Relaxed surfaces of NiTe7Hf16Ag8 (P4mm)

Miller indices refer to the conventional cell with roughly a = 7.2 Å, c = 14.0 Å. A slab's termination, or an adsorbate's site, needn't be the most stable one. Unless it was free, the lattice is the bulk crystal's, which may come from another functional.

A (001) slab with CH3 added as an adsorbate (Ag8CH3Hf16NiTe7), relaxed in r2SCAN with the first 16 atoms held:
36
Lattice="7.1606 0 0 0 7.1606 0 0 0 25.8085" pbc="T T F"
Te 1.789 1.789 6.246
Te 5.371 1.789 6.246
Te 1.789 5.371 6.246
Te 5.371 5.371 6.246
Hf 3.58 3.58 7.646
Hf 0 0 7.652
Hf 3.58 0 7.651
Hf 0 3.58 7.651
Hf 1.794 1.794 9.417
Hf 5.367 1.794 9.417
Hf 1.794 5.367 9.417
Hf 5.367 5.367 9.417
Ag 0 0 10.88
Ag 3.58 0 10.897
Ag 0 3.58 10.897
Ag 3.58 3.58 10.9
Ag 1.813 1.807 12.368
Ag 5.349 1.812 12.377
Ag 5.353 5.348 12.368
Ag 1.807 5.354 12.358
Hf 0.005 7.155 13.787
Hf 0.021 3.594 13.858
Hf 3.558 3.603 13.907
Hf 3.567 7.139 13.858
Hf 1.725 1.688 15.646
Hf 5.427 1.734 15.574
Hf 5.473 5.436 15.646
Hf 1.699 5.462 15.723
Ni 0.029 7.132 16.759
Te 3.575 3.586 16.954
Te 3.681 0.018 17.062
Te 7.142 3.479 17.062
C 0.448 6.715 18.581
H 1.198 5.958 18.823
H 0.766 0.499 19.038
H 6.662 6.407 19.041
